Relaxed point defects in Pa2Ni9P (R3m)

Each is one defect in a periodic cell, named by the atoms that it adds and removes. Nearby atoms may have rearranged, and its site needn't be the most stable one. Unless it was free, the lattice is the bulk crystal's, which may come from another functional.

One interstitial He atom (HeNi36P4Pa8), relaxed in r2SCAN with the lattice free:
49
Lattice="4.9068 2.8567 -7.5294 0.0001 5.6687 7.5126 4.9057 -2.856 7.529" pbc="T T T"
Pa 4.89 2.856 -7.406
Ni 4.898 2.852 -4.629
Pa 2.468 1.439 -3.768
Pa 7.375 1.428 -3.717
Ni 3.811 3.739 -2.383
Ni 4.922 1.484 -2.311
Ni 6.167 3.572 -2.298
He 2.474 2.231 -1.431
Ni 7.373 1.464 -0.944
Ni 4.941 5.767 -0.942
Ni 2.462 0.729 -0.607
P 4.947 2.868 -0.549
Pa 2.469 4.289 0.043
Pa 4.95 0.002 0.122
Pa 7.375 4.274 0.085
Ni 7.373 0.021 1.335
Ni 1.266 2.114 1.269
Ni 3.67 2.114 1.268
Ni 6.158 2.141 1.316
Ni 8.59 2.141 1.316
Ni 4.901 4.284 1.302
Ni 3.695 6.382 1.322
Ni 6.129 6.389 1.33
Ni 2.469 -0.034 1.642
Ni 4.945 -0.005 2.9
Ni 2.468 4.312 2.853
Ni 7.374 4.295 2.893
Ni 7.374 1.452 3.247
Ni 2.469 1.589 3.298
Ni 4.91 5.681 3.264
Pa 4.905 2.894 3.737
Ni 6.033 0.882 5.147
Ni 4.922 -1.373 5.22
Ni 3.677 0.715 5.232
Ni 7.374 2.899 5.214
Ni 1.235 4.968 5.235
Ni 3.7 4.972 5.237
Ni 2.47 2.859 5.304
Ni 6.153 5.005 5.258
Ni 8.595 5.005 5.258
Ni 4.906 2.913 6.587
P 4.898 0.011 6.98
P 2.467 4.205 7.037
P 7.372 4.244 6.984
Ni 4.942 1.428 8.831
Ni 3.713 3.532 8.858
Ni 6.147 3.526 8.852
Ni 4.931 2.825 10.793
Pa 4.938 0.037 11.267
